Relaxed point defects in TiCaCu2O4 (P2/c)

Each is one defect in a periodic cell, named by the atoms that it adds and removes. Nearby atoms may have rearranged, and its site needn't be the most stable one. Unless it was free, the lattice is the bulk crystal's, which may come from another functional.

Cu in place of one O atom (Ca8Cu17O31Ti8, charge +1), loosely relaxed in r2SCAN:
64
Lattice="4.2909 -6.65 5.2153 4.2909 6.65 5.2153 -3.4407 0 10.435" pbc="T T T"
O 0.031 0.607 3.248
Cu 1.751 -2.105 3.846
Cu 1.777 0.714 3.837
O 3.487 -2.227 4.329
O 3.476 0.716 4.566
O -0.897 -0.686 5.877
O 5.047 2.257 6.287
Ti 3.807 -5.844 6.5
Ti 3.817 0.854 6.484
Cu 0.804 2.27 6.497
Ca 3.639 4.182 6.452
Ca 3.88 -2.494 6.591
Cu 0.797 -0.68 6.565
O 2.601 -4.411 6.898
O 2.553 2.188 6.934
O 2.542 -0.667 7.14
O 4.229 0.569 8.499
O -1.746 0.654 8.477
Cu 6.237 -2.616 8.59
O 4.279 4.446 8.695
Cu 0.172 -2.112 8.907
Ca 3.066 -4.265 9.145
Ti 2.728 -0.578 9.061
Cu 5.968 0.347 9.13
Cu -0.035 0.634 9.091
Ca 3.155 2.528 9.171
Ti 3.057 5.807 9.155
O 1.936 -2.263 9.37
O 1.789 4.402 9.439
O 7.684 0.578 9.806
O 1.644 0.769 9.801
Cu 4.696 -1.92 10.024
O -2.614 -0.699 11.108
O 3.385 -0.658 11.052
O 3.32 -4.433 11.417
O 3.341 2.237 11.453
Ca 2.051 -2.488 11.71
Ca 1.996 4.171 11.723
Ti 2.074 -5.831 11.756
Cu -0.929 -0.632 11.843
Cu 5.046 -0.474 11.926
Ti 2.111 0.846 11.85
Cu 5.103 2.201 11.855
Cu -0.934 2.185 11.955
O 0.847 -4.427 12.11
O 0.864 2.192 12.219
O 0.821 -0.642 12.42
O 6.809 -0.593 12.437
O 2.621 0.602 13.7
O 2.672 4.474 13.927
O 2.524 -2.23 13.976
Cu 4.316 -2.169 14.251
Cu 4.345 0.572 14.302
Ca 1.253 -4.194 14.361
Ti 1.279 -0.862 14.378
Ca 1.552 2.496 14.444
Ti 1.349 5.778 14.383
O 0.199 4.332 14.604
O 6.019 0.642 15.019
O 1.683 -0.651 16.313
O 1.638 -4.459 16.606
Cu 3.355 -0.687 17.074
Cu 3.363 2.17 17.078
O 5.102 -0.634 17.629

Cu in place of one O atom (Ca8Cu17O31Ti8, charge +3), loosely relaxed in r2SCAN:
64
Lattice="4.2909 -6.65 5.2153 4.2909 6.65 5.2153 -3.4407 0 10.435" pbc="T T T"
O 0.03 0.659 3.24
Cu 1.832 -2.126 3.726
Cu 1.759 0.633 3.866
O 3.464 4.409 4.237
O 3.463 0.659 4.571
O -0.855 -0.664 5.855
O 5.076 -4.357 6.203
O 5.068 2.175 6.265
Ca 3.68 -2.512 6.356
Ti 3.821 0.783 6.44
Ti 3.895 -5.819 6.489
Ca 3.81 4.155 6.525
Cu 0.829 -0.675 6.566
Cu 0.839 1.981 6.564
O 2.585 -4.449 6.841
O 2.601 2.121 6.955
O 2.573 -0.689 7.169
O -1.679 0.608 8.427
O 4.307 0.458 8.528
O 4.336 4.472 8.74
Cu 0.106 -2.12 8.854
Cu 0.028 0.603 9.036
Ca 2.918 -4.298 9.086
Ti 2.778 -0.588 9.118
Cu 6.054 0.604 9.064
Ti 3.061 5.808 9.113
Ca 3.229 2.516 9.152
O 1.901 -2.252 9.31
O 1.825 4.391 9.372
Cu 5.979 -1.763 9.729
O 7.765 0.69 9.738
O 1.693 0.756 9.789
O 3.448 -0.789 10.991
O -2.61 -0.654 11.065
Cu 4.26 -2.554 11.324
O 3.364 -4.327 11.358
O 3.352 2.218 11.418
Ca 1.53 -2.474 11.597
Cu 5.171 -0.432 11.705
Ca 2.06 4.178 11.681
Ti 2.119 -5.884 11.759
Cu -0.955 -0.517 11.839
Ti 2.056 0.908 11.841
Cu 5.103 2.178 11.801
Cu -0.914 2.188 11.859
O 0.857 -4.536 12.13
O 0.862 2.255 12.177
O 6.877 -0.588 12.383
O 0.793 -0.52 12.4
O 2.6 -2.192 13.719
O 2.609 0.669 13.685
Cu 4.387 -2.166 14.037
O 2.578 4.464 13.953
Ca 1.486 -4.175 14.343
Ti 1.422 -0.858 14.336
Cu 4.327 0.577 14.314
Ti 1.265 5.792 14.332
Ca 1.379 2.52 14.425
O 0.148 -2.246 14.548
O 6.012 0.602 15.018
O 1.711 -0.754 16.263
Cu 3.415 -0.645 16.929
Cu 3.366 2.029 17.117
O 5.129 -0.647 17.589

Cu in place of one O atom (Ca8Cu17O31Ti8, charge -1), loosely relaxed in r2SCAN:
64
Lattice="4.2909 -6.65 5.2153 4.2909 6.65 5.2153 -3.4407 0 10.435" pbc="T T T"
Cu 0.828 0.284 2.999
Cu 1.768 -2.089 3.788
Cu 1.947 1.683 4.373
O 3.591 0.637 4.616
O -0.905 -0.728 5.877
O 4.912 -4.481 6.177
O 5.085 2.238 6.224
Ti 3.526 -5.826 6.342
Ca 3.712 -2.51 6.478
Cu 0.814 -0.618 6.536
Ti 3.846 0.785 6.498
Cu 0.831 2.18 6.534
Ca 3.81 4.168 6.509
O 2.605 2.198 6.904
O 2.468 -4.423 6.996
O 2.548 -0.624 7.147
O -1.669 0.614 8.428
O 4.312 0.593 8.473
O 4.309 -2.192 8.678
O 4.281 4.384 8.763
Cu 0.088 -2.199 8.932
Cu 6.102 -2.589 8.955
Cu 0.06 0.558 9.014
Cu 6.059 0.604 8.965
Ti 3.089 -0.879 9.143
Ca 3.105 2.425 9.145
Ca 3.259 -4.199 9.163
Ti 3.016 5.786 9.168
O 1.826 -2.303 9.412
O 1.779 4.326 9.373
O 7.754 0.644 9.619
O 1.714 0.646 9.772
O -2.579 -0.709 10.998
O 3.375 -0.72 11.059
O 3.335 -4.406 11.442
O 3.254 2.216 11.425
Ti 2.132 -5.85 11.733
Ca 1.978 -2.499 11.686
Ti 1.962 0.825 11.706
Ca 1.939 4.115 11.659
Cu -0.919 -0.611 11.752
Cu 5.05 -0.649 11.807
Cu 4.983 2.119 11.922
O 0.87 -4.485 12.13
O 0.743 2.163 12.147
Cu -1.163 2.109 12.319
O 6.8 -0.655 12.38
O 0.795 -0.648 12.403
O 2.61 0.59 13.66
O 2.558 -2.239 13.914
O 2.595 4.402 13.855
Cu 4.342 -2.187 14.117
Cu 4.373 0.577 14.22
Ti 1.352 5.767 14.328
Ca 1.445 -4.193 14.372
Ti 1.352 -0.831 14.386
Ca 1.464 2.458 14.376
O 0.08 -2.232 14.642
O 0.117 4.407 14.67
O 6.081 0.652 14.95
O 1.729 -0.772 16.333
Cu 3.416 -0.664 17.003
Cu 3.384 2.1 17.089
O 5.143 -0.656 17.578

Cu in place of one O atom (Ca8Cu17O31Ti8, charge -3), loosely relaxed in r2SCAN:
64
Lattice="4.2909 -6.65 5.2153 4.2909 6.65 5.2153 -3.4407 0 10.435" pbc="T T T"
O 0.015 0.602 3.213
Cu 1.753 1.196 3.767
Cu 1.697 -2.152 3.911
O 3.436 -2.206 4.367
O 3.431 0.689 4.542
Cu 1.029 2.718 5.71
O -0.868 -0.686 5.869
O 5.066 2.282 6.175
Ca 3.641 4.169 6.441
Ti 3.915 -5.849 6.487
Ti 3.822 0.86 6.47
Ca 4.069 -2.532 6.582
Cu 0.818 -0.78 6.59
O 2.663 -4.384 6.902
O 2.52 2.152 6.883
O 2.598 -0.778 7.076
O -1.747 0.732 8.503
O 4.186 0.672 8.455
Cu 6.183 -2.945 8.713
O 4.235 4.423 8.705
Cu 0.101 -2.083 8.995
Ti 2.712 -0.668 8.985
Ca 3.058 -4.241 9.146
Ca 3.023 2.516 9.12
Ti 3.015 5.833 9.094
Cu 5.878 0.382 9.172
Cu -0.056 0.656 9.172
O 1.858 -2.301 9.451
O 1.734 4.429 9.458
O 7.626 0.562 9.769
O 1.656 0.786 9.811
Cu 4.67 -1.845 9.893
O -2.608 -0.704 11.125
O 3.347 -0.608 11.13
O 3.406 2.256 11.389
O 3.461 -4.514 11.461
Ca 2.047 4.165 11.718
Ti 2.195 -5.816 11.75
Ca 2.225 -2.498 11.765
Cu -0.889 -0.67 11.774
Ti 2.12 0.823 11.788
Cu 5.17 2.199 11.792
Cu 5.055 -0.52 11.877
Cu -0.923 2.696 11.898
O 0.884 -4.407 12.001
O 0.909 2.174 12.106
O 0.839 -0.675 12.389
O 6.797 -0.628 12.426
O 2.584 0.639 13.732
O 2.612 4.444 13.931
O 2.463 -2.279 14.024
Ca 1.074 -4.194 14.272
Cu 4.326 0.613 14.3
Ca 1.345 2.505 14.336
Ti 1.274 5.816 14.3
Ti 1.263 -0.807 14.431
Cu 4.208 -2.196 14.517
O 0.146 4.431 14.656
O 6.026 0.648 14.993
O 1.739 -0.611 16.277
O 1.669 -4.558 16.41
Cu 3.404 2.225 16.893
Cu 3.354 -1.431 17.178
O 5.141 -0.632 17.639

Cu in place of one O atom (Ca8Cu17O31Ti8, charge +2, atomic moments summing to 0.7 μB), loosely relaxed in r2SCAN:
64
Lattice="4.2909 -6.65 5.2153 4.2909 6.65 5.2153 -3.4407 0 10.435" pbc="T T T"
O 0.027 0.622 3.258
Cu 1.76 -2.101 3.816
Cu 1.771 0.699 3.85
O 3.492 -2.227 4.289
O 3.478 0.711 4.564
O -0.907 -0.682 5.887
O 5.058 -4.423 6.202
O 5.051 2.23 6.313
Ti 3.806 -5.844 6.509
Ca 3.775 -2.487 6.531
Ti 3.805 0.842 6.469
Cu 0.802 2.27 6.486
Ca 3.668 4.183 6.477
Cu 0.779 -0.661 6.582
O 2.576 -4.424 6.884
O 2.551 2.188 6.928
O 2.523 -0.644 7.149
Cu 6.338 -2.584 8.467
O 4.24 0.519 8.518
O -1.753 0.651 8.481
O 4.284 4.455 8.709
Cu 0.182 -2.118 8.901
Ca 2.992 -4.297 9.132
Ti 2.707 -0.554 9.075
Cu 5.976 0.346 9.133
Cu -0.042 0.632 9.09
Ca 3.175 2.528 9.166
Ti 3.058 5.805 9.163
O 1.963 -2.256 9.348
O 1.801 4.395 9.439
O 7.687 0.582 9.81
O 1.633 0.784 9.801
Cu 4.822 -1.915 10.069
O 3.426 -0.691 11.001
O -2.605 -0.679 11.115
O 3.323 -4.431 11.393
O 3.324 2.23 11.447
Ca 2.056 -2.493 11.7
Ca 1.995 4.172 11.727
Ti 2.068 -5.835 11.755
Cu -0.919 -0.63 11.841
Cu 5.082 2.197 11.847
Cu 5.046 -0.458 11.949
Ti 2.086 0.86 11.851
Cu -0.949 2.189 11.953
O 0.851 -4.433 12.119
O 0.846 2.195 12.234
O 0.833 -0.644 12.407
O 6.813 -0.589 12.444
O 2.614 0.608 13.691
O 2.669 4.478 13.947
O 2.542 -2.225 13.964
Cu 4.331 -2.171 14.243
Cu 4.327 0.567 14.314
Ca 1.273 -4.187 14.37
Ti 1.298 -0.869 14.366
Ti 1.368 5.793 14.394
Ca 1.553 2.499 14.465
O 0.176 4.345 14.644
O 5.994 0.625 15.034
O 1.671 -0.673 16.319
Cu 3.348 -0.684 17.065
Cu 3.364 2.135 17.118
O 5.091 -0.638 17.646

Cu in place of one O atom (Ca8Cu17O31Ti8, charge -2, atomic moments summing to 0.8 μB), loosely relaxed in r2SCAN:
64
Lattice="4.2909 -6.65 5.2153 4.2909 6.65 5.2153 -3.4407 0 10.435" pbc="T T T"
O 0.012 0.634 3.237
Cu 1.69 -2.112 3.877
Cu 1.728 0.93 3.855
O 3.429 -2.193 4.336
O 3.444 0.749 4.519
Cu 1.021 2.702 5.729
O -0.89 -0.704 5.868
O 5.078 2.274 6.227
Ca 3.625 4.182 6.433
Ti 3.958 -5.835 6.505
Cu 0.817 -0.787 6.527
Ti 3.819 0.865 6.466
Ca 4.038 -2.513 6.551
O 2.665 -4.383 6.876
O 2.52 2.152 6.872
O 2.579 -0.753 7.051
O 4.207 0.608 8.452
O -1.753 0.728 8.505
Cu 6.173 -2.863 8.692
O 4.223 4.439 8.695
Cu 0.117 -2.063 8.99
Ti 2.665 -0.631 8.98
Ca 2.986 -4.264 9.13
Ca 3.083 2.506 9.13
Ti 2.955 5.792 9.105
Cu 5.9 0.386 9.172
Cu -0.061 0.678 9.162
O 1.874 -2.291 9.44
O 1.725 4.384 9.466
O 7.637 0.546 9.787
O 1.641 0.82 9.806
Cu 4.668 -1.848 9.998
O -2.614 -0.707 11.13
O 3.379 -0.602 11.063
O 3.467 -4.527 11.421
O 3.392 2.253 11.409
Ca 2.021 4.158 11.736
Ti 2.21 -5.825 11.769
Ca 2.243 -2.498 11.757
Cu -0.891 -0.695 11.768
Ti 2.091 0.836 11.786
Cu 5.165 2.215 11.794
Cu -0.891 2.838 11.815
Cu 5.06 -0.436 11.889
O 0.907 -4.407 12.003
O 0.887 2.156 12.163
O 0.847 -0.687 12.364
O 6.798 -0.605 12.452
O 2.601 0.6 13.704
O 2.635 4.475 13.929
O 2.456 -2.285 14.026
Ca 1.066 -4.198 14.277
Cu 4.323 0.569 14.313
Ti 1.252 5.806 14.295
Ti 1.268 -0.819 14.398
Ca 1.485 2.502 14.38
Cu 4.184 -2.25 14.602
O 0.179 4.351 14.631
O 6.011 0.618 15.009
O 1.704 -0.585 16.25
O 1.692 -4.542 16.427
Cu 3.421 2.219 16.926
Cu 3.348 -1.345 17.126
O 5.128 -0.621 17.651

Cu in place of one Ca atom (Ca7Cu17O32Ti8, charge -1), loosely relaxed in r2SCAN:
64
Lattice="4.2909 -6.65 5.2153 4.2909 6.65 5.2153 -3.4407 0 10.435" pbc="T T T"
O 0.007 0.63 3.256
Cu 1.724 0.632 3.913
Cu 1.683 -2.125 3.952
O 3.448 -2.169 4.333
O 3.442 0.672 4.563
O -0.865 -0.621 5.856
O 5.103 2.243 6.201
Cu 2.609 -2.5 6.345
Ti 3.905 -5.843 6.492
Cu 0.851 -0.617 6.515
Ti 3.902 0.771 6.507
Cu 0.862 2.12 6.474
Ca 3.809 4.155 6.503
O 2.652 -4.391 6.754
O 2.621 2.185 6.854
O 2.597 -0.702 7.126
O 4.291 0.641 8.466
O -1.716 0.689 8.487
O 4.216 4.42 8.768
O 4.313 -2.198 8.896
Ca 3.088 -4.124 9.018
Cu 6.078 -2.172 9.111
Cu 0.044 -2.123 9.112
Ti 3.084 -0.879 9.109
Cu 0 0.622 9.138
Cu 6.016 0.596 9.12
Ca 2.962 2.459 9.101
Ti 3 5.844 9.123
O 1.799 -2.233 9.475
O 1.751 4.447 9.485
O 1.709 0.641 9.799
O 7.737 0.621 9.767
O -2.577 -0.71 11.076
O 3.436 -0.645 11.08
O 3.387 -4.41 11.338
O 3.388 2.21 11.35
Ti 2.136 -5.77 11.739
Ca 2.148 -2.471 11.745
Cu -0.857 -0.635 11.741
Cu 5.144 -0.602 11.745
Ti 2.134 0.807 11.731
Cu 5.159 2.159 11.66
Ca 2.181 4.179 11.729
Cu -0.805 2.107 11.779
O 0.95 2.256 12.122
O 0.902 -4.394 12.162
O 0.856 -0.645 12.403
O 6.854 -0.647 12.4
O 2.604 0.63 13.672
O 2.51 -2.24 14.001
O 2.578 4.439 13.969
Cu 4.308 0.617 14.341
Ti 1.331 5.83 14.333
Cu 4.275 -2.132 14.357
Ti 1.283 -0.842 14.416
Ca 1.378 2.466 14.365
Ca 1.236 -4.101 14.479
O 0.107 4.404 14.657
O 6.019 0.704 14.997
O 1.785 -0.54 16.258
O 1.748 -4.597 16.635
Cu 3.475 -0.575 16.928
Cu 3.424 2.174 17.024
O 5.177 -0.641 17.601

Cu in place of one Ti atom (Ca8Cu17O32Ti7, charge -3), relaxed in r2SCAN:
64
Lattice="4.2909 -6.65 5.2153 4.2909 6.65 5.2153 -3.4407 0 10.435" pbc="T T T"
O -0.007 0.568 3.535
Cu 1.703 -2.177 3.936
Cu 1.704 0.616 4.076
O 3.476 -2.195 4.244
O 3.489 4.372 4.261
O 3.46 0.667 4.579
O -0.892 -0.676 5.932
Cu 3.833 -5.723 6.52
Ca 3.861 -2.466 6.518
Cu 0.84 -0.635 6.532
Ti 3.862 0.849 6.519
Cu 0.865 2.136 6.457
Ca 3.861 4.281 6.517
O 2.627 2.259 6.837
O 2.517 -4.185 6.928
O 2.56 -0.617 7.18
O -1.703 0.642 8.453
O 4.267 0.666 8.458
O 4.244 -2.198 8.794
O 4.236 4.37 8.773
Cu 6.023 0.608 8.958
Ca 3.025 -4.215 9.067
Cu 0 -2.188 9.077
Cu 6.021 -2.183 9.097
Ti 2.981 -0.839 9.128
Cu 0 0.589 9.116
Ca 2.966 2.486 9.101
Ti 3.022 5.852 9.101
O 1.757 -2.222 9.499
O 7.734 0.558 9.498
O 1.743 4.366 9.525
O 1.707 0.644 9.779
O -2.471 -0.726 10.957
O 3.423 -0.664 11.074
O 3.356 2.191 11.34
O 3.383 -4.433 11.368
Cu -0.804 -0.643 11.645
Ti 2.138 -5.867 11.735
Ca 2.154 -2.514 11.738
Ti 2.139 0.817 11.735
Cu -0.849 2.261 11.739
Cu 5.104 2.299 11.744
Ca 2.125 4.15 11.724
Cu 5.097 -0.63 11.819
O 0.906 -4.421 12.103
O 0.907 2.183 12.126
O 0.869 -0.673 12.393
O 6.766 -0.713 12.507
O 2.576 0.64 13.69
O 2.536 4.355 13.912
O 2.518 -2.232 13.981
Ti 1.301 -0.838 14.342
Ca 1.254 -4.22 14.409
Cu 4.279 -2.174 14.376
Cu 4.284 0.599 14.352
Ca 1.318 2.486 14.362
Ti 1.273 5.847 14.371
O 5.988 0.645 15.018
O 1.721 -0.622 16.29
O 1.736 -4.213 16.559
O 1.661 2.252 16.628
Cu 3.441 -0.632 16.933
Cu 3.424 2.145 17.003
O 5.171 -0.668 17.53

Cu in place of one Ti atom (Ca8Cu17O32Ti7, charge -2, atomic moments summing to 1 μB), loosely relaxed in r2SCAN:
64
Lattice="4.2909 -6.65 5.2153 4.2909 6.65 5.2153 -3.4407 0 10.435" pbc="T T T"
O 0.007 0.588 3.598
Cu 1.711 -2.161 3.911
Cu 1.729 0.631 4.085
O 3.48 -2.201 4.246
O 3.494 4.39 4.263
O 3.481 0.671 4.573
O -0.891 -0.68 5.928
Cu 3.845 -5.79 6.524
Ca 3.854 -2.494 6.518
Cu 0.837 -0.631 6.546
Ti 3.857 0.844 6.517
Cu 0.858 2.131 6.492
Ca 3.852 4.257 6.521
O 2.622 2.249 6.848
O 2.581 -4.321 6.901
O 2.562 -0.641 7.174
O -1.701 0.646 8.454
O 4.247 0.664 8.46
O 4.25 -2.208 8.786
O 4.239 4.389 8.77
Cu 5.999 0.624 8.943
Ca 3.02 -4.202 9.088
Cu -0.008 -2.152 9.123
Cu 6.023 -2.173 9.108
Ti 2.997 -0.838 9.127
Cu 0.008 0.587 9.111
Ca 2.976 2.493 9.111
Ti 3.043 5.873 9.125
O 7.72 0.585 9.441
O 1.76 -2.219 9.492
O 1.759 4.4 9.498
O 1.713 0.642 9.786
O -2.571 -0.623 11.016
O 3.441 -0.664 11.077
O 3.38 -4.43 11.378
O 3.371 2.191 11.369
Ti 2.137 -5.854 11.737
Ca 2.145 -2.501 11.74
Cu -0.868 -0.586 11.683
Ti 2.134 0.813 11.734
Cu 5.144 2.16 11.732
Ca 2.121 4.155 11.731
Cu 5.146 -0.576 11.788
Cu -0.887 2.14 11.75
O 0.902 -4.421 12.089
O 0.89 2.185 12.101
O 0.84 -0.665 12.385
O 6.853 -0.607 12.447
O 2.576 0.636 13.681
O 2.527 -2.228 13.986
O 2.531 4.397 13.952
Cu 4.297 -2.149 14.34
Ti 1.296 -0.836 14.337
Cu 4.285 0.593 14.347
Ti 1.25 5.872 14.346
Ca 1.265 -4.206 14.378
Ca 1.325 2.492 14.352
O 5.989 0.649 15.017
O 1.712 -0.646 16.292
O 1.675 -4.34 16.574
O 1.656 2.244 16.622
Cu 3.435 -0.618 16.927
Cu 3.42 2.14 16.986
O 5.163 -0.668 17.534

Ti in place of one O atom (Ca8Cu16O31Ti9, charge +2), loosely relaxed in r2SCAN:
64
Lattice="4.2909 -6.65 5.2153 4.2909 6.65 5.2153 -3.4407 0 10.435" pbc="T T T"
Ti 0.39 0.938 1.641
Cu 1.493 0.627 3.889
Cu 1.701 -2.063 4.071
O 3.49 -2.189 4.282
O 3.339 0.598 4.6
O 3.272 4.993 4.772
O -0.841 -0.651 5.928
Cu 0.911 -0.573 6.417
Cu 0.923 2.212 6.403
Ca 3.876 -2.466 6.53
Ti 3.762 0.831 6.484
Ca 4.247 4.168 6.686
O 2.821 -4.813 6.845
O 2.681 2.339 6.842
O 2.558 -0.671 7.172
O 4.197 0.633 8.441
O -1.678 0.66 8.491
Cu 6.011 0.785 8.582
O 4.189 -2.251 8.802
O 4.228 4.367 8.963
Ca 2.965 -4.177 9.143
Ti 2.958 -0.826 9.14
Cu 0.019 0.602 9.221
Ca 2.939 2.424 9.161
Cu -0.124 -2.178 9.314
Ti 2.886 5.653 9.301
Cu 5.884 -1.999 9.373
O 1.685 -2.237 9.453
O 1.709 4.325 9.735
O 1.734 0.605 9.868
Ti 6.869 0.151 10.92
O 3.436 -0.702 11.143
O -2.383 -0.505 11.08
O 3.415 -4.418 11.388
O 3.563 2.161 11.414
Cu -0.642 2.347 11.605
Ti 2.215 -5.801 11.741
Ca 2.084 -2.471 11.718
Cu -0.698 -0.484 11.743
Ti 2.274 0.808 11.839
Cu 5.295 2.06 11.834
Ca 2.429 4.1 11.927
O 0.923 -4.473 12.03
O 1.07 2.265 12.099
Cu 4.948 -0.907 12.194
O 0.95 -0.598 12.457
O 6.838 -0.857 12.592
O 2.575 0.746 13.803
O 2.554 -2.164 13.964
O 2.36 4.374 14.199
Ca 1.334 -4.071 14.29
Ti 1.306 5.932 14.255
Ti 1.3 -0.798 14.412
Cu 4.299 0.624 14.425
Ca 1.03 2.467 14.366
Cu 4.266 -2.145 14.487
O 6.055 0.611 15.004
O 1.737 -0.668 16.324
O 1.885 -4.182 16.49
O 1.691 2.137 16.558
Cu 3.477 -0.678 16.93
Cu 3.458 2.041 16.864
O 5.2 -0.758 17.62
O 4.258 0.831 19.791

Ti in place of one O atom (Ca8Cu16O31Ti9, charge +4), loosely relaxed in r2SCAN:
64
Lattice="4.2909 -6.65 5.2153 4.2909 6.65 5.2153 -3.4407 0 10.435" pbc="T T T"
O -0.143 0.503 3.148
Cu 1.581 0.522 3.909
Cu 1.59 -2.151 4.083
O 3.382 -2.267 4.185
O 3.319 0.587 4.587
O 3.212 4.496 4.606
O -0.912 -0.499 5.907
Cu 1.27 1.94 6.049
Ca 3.622 -2.502 6.446
Ti 3.929 -5.743 6.486
Cu 0.82 -0.516 6.499
Ti 4.021 0.809 6.557
Ca 4.345 4.106 6.724
O 2.908 2.284 6.846
O 2.543 -4.51 6.915
O 2.53 -0.614 7.185
Cu 5.924 -2.204 8.32
O -1.801 0.551 8.419
O 4.263 0.621 8.481
O 4.116 4.41 8.969
Ti 2.734 5.696 9.013
Ti 2.815 -0.667 9.073
Cu -0.101 0.457 9.147
Cu 5.999 0.532 9.073
Ca 2.867 2.476 9.116
Ca 2.921 -4.32 9.198
Cu -0.019 -2.214 9.264
O 1.848 -2.245 9.407
O 1.635 4.36 9.705
O 7.687 0.656 9.776
O 1.638 0.59 9.853
Ti 5.477 -2.021 10.678
O 3.931 -0.872 10.747
O 4.305 -3.425 10.88
O -2.576 -0.568 11.104
O 3.325 2.091 11.382
Cu -0.823 -0.539 11.639
Ca 2.337 -2.379 11.702
Cu 5.087 2.122 11.737
Ti 1.891 -6.166 11.805
O 1.244 -4.401 11.869
Ti 1.872 1.011 11.876
Cu -0.993 2.473 11.858
Ca 2.43 4.135 11.901
O 0.791 2.436 12.19
O 6.558 -1.151 12.301
O 0.876 -0.632 12.307
Cu 4.834 -0.217 12.378
O 2.426 0.755 13.711
O 2.459 -2.167 13.965
Ca 1.276 -4.164 14.218
O 2.431 4.394 14.224
Ti 1.138 -0.848 14.325
Cu 4.12 0.686 14.45
Cu 4.178 -2.103 14.491
Ca 1.002 2.519 14.473
Ti 1.117 5.743 14.486
O 5.886 0.534 14.986
O 1.64 -0.741 16.238
O 1.588 -4.34 16.519
O 1.929 2.072 16.565
Cu 3.736 2.09 16.692
Cu 3.344 -0.823 16.89
O 5.022 -0.863 17.645

Ti in place of one O atom (Ca8Cu16O31Ti9, charge +6), loosely relaxed in r2SCAN:
64
Lattice="4.2909 -6.65 5.2153 4.2909 6.65 5.2153 -3.4407 0 10.435" pbc="T T T"
O -0.057 0.671 3.31
Cu 1.782 -2.039 3.824
Cu 1.703 0.76 3.845
O 3.456 0.837 4.447
O -1.014 -0.579 5.945
O 5.049 -4.457 6.181
Cu 0.748 -0.624 6.225
Ti 3.853 0.733 6.186
Ca 3.705 -2.587 6.422
O 5.065 2.139 6.369
Cu 1.099 2.37 6.365
Ti 3.819 -5.853 6.581
Ca 3.729 4.102 6.614
O 2.489 -0.73 6.66
O 2.551 -4.483 6.926
O 2.539 1.71 7.37
Cu 6.612 -2.555 8.314
Ti 2.27 -0.05 8.397
O -1.806 0.609 8.432
O 4.185 -0.001 8.711
O 4.301 4.508 8.835
Cu 0.361 -1.941 8.89
Cu 6.023 0.202 9.128
Ca 2.784 -4.347 9.153
O 2.299 -1.894 9.201
Cu -0.17 0.732 9.24
Ti 2.946 5.757 9.154
Ca 3.421 2.51 9.371
O 1.828 4.285 9.511
O 7.693 0.537 9.828
O 1.545 0.86 9.894
Ti 4.114 -1.53 10.01
O 4.219 -3.255 10.592
O -2.621 -0.728 11.228
O 3.4 -0.666 11.405
O 3.315 2.153 11.596
Ca 1.88 -2.444 11.664
Ti 1.781 -6.164 11.825
Ca 2.135 4.1 11.804
Cu -0.952 -0.594 11.932
Ti 1.927 0.905 11.881
Cu -0.975 2.225 11.946
O 0.971 -4.474 11.992
Cu 5.063 2.121 11.974
Cu 5.05 -0.513 12.195
O 0.793 2.281 12.338
O 0.799 -0.635 12.425
O 6.833 -0.678 12.474
O 2.547 0.588 13.741
O 2.58 -2.313 13.87
O 2.817 4.544 14.067
Ca 1.233 -4.233 14.334
Cu 4.36 -2.288 14.262
Ti 1.411 -0.952 14.304
Cu 4.234 0.523 14.392
Ca 1.703 2.552 14.51
O 0.085 -2.239 14.613
Ti 1.415 5.753 14.574
O 0.215 4.327 14.794
O 5.903 0.548 15.072
O 1.637 -0.736 16.284
Cu 3.294 -0.77 17.015
Cu 3.435 2.041 17.049
O 4.986 -0.845 17.686

Ti in place of one O atom (Ca8Cu16O31Ti9, charge -2), loosely relaxed in r2SCAN:
64
Lattice="4.2909 -6.65 5.2153 4.2909 6.65 5.2153 -3.4407 0 10.435" pbc="T T T"
Ti 0.819 0.533 1.862
Cu 1.73 -1.718 3.953
Cu 1.665 0.858 4.183
O 3.61 0.655 4.598
O 4.893 -4.515 6.149
O -0.963 -0.765 6.128
Cu 0.967 -0.509 6.054
O 5.038 2.287 6.278
Cu 0.859 2.086 6.385
Ca 3.9 -2.438 6.542
Ti 3.749 0.806 6.503
Ca 3.654 4.225 6.544
O 2.573 2.249 6.915
O 2.357 -4.048 6.955
O 2.521 -0.674 7.157
O 4.217 0.574 8.44
O -1.744 0.64 8.491
O 4.314 4.296 8.713
O 4.207 -2.212 8.805
Cu 5.948 0.456 9.015
Ca 3.112 -4.238 9.109
Cu -0.011 -2.261 9.119
Ti 2.906 -0.87 9.125
Cu -0.027 0.58 9.066
Cu 6.002 -2.299 9.184
Ca 3.097 2.421 9.154
O 1.896 4.407 9.449
Ti 3.302 5.743 9.437
O 1.74 -2.349 9.522
O 7.728 0.621 9.533
O 1.641 0.681 9.739
O -2.385 -0.889 11.031
O 3.268 -0.648 11.015
Cu 5.118 -0.346 11.341
Ti 7.172 1.01 11.331
O 3.362 -4.488 11.379
O 3.175 2.244 11.41
Cu -0.649 -1.075 11.591
Ti 2.083 -5.859 11.724
Ti 1.957 0.807 11.726
Ca 1.851 4.078 11.697
Ca 2.258 -2.524 11.772
Cu 4.881 2.253 11.967
O 0.868 -4.412 12.123
O 0.711 2.13 12.197
O 0.922 -0.762 12.426
O 7.661 0.011 12.946
Cu -1.046 2.385 12.936
O 2.651 0.609 13.638
O 2.543 4.384 13.856
O 2.641 -2.265 14.043
Cu 4.453 0.561 14.122
Cu 4.432 -2.107 14.245
Ti 1.303 5.787 14.285
Ca 1.352 -4.156 14.356
Ti 1.378 -0.83 14.404
Ca 1.499 2.443 14.443
O 0.089 -2.171 14.7
O 0.085 4.394 14.717
O 6.093 0.591 15.023
O 1.742 -0.673 16.349
Cu 3.395 -0.62 17.046
Cu 3.368 2.224 17.071
O 5.111 -0.667 17.605
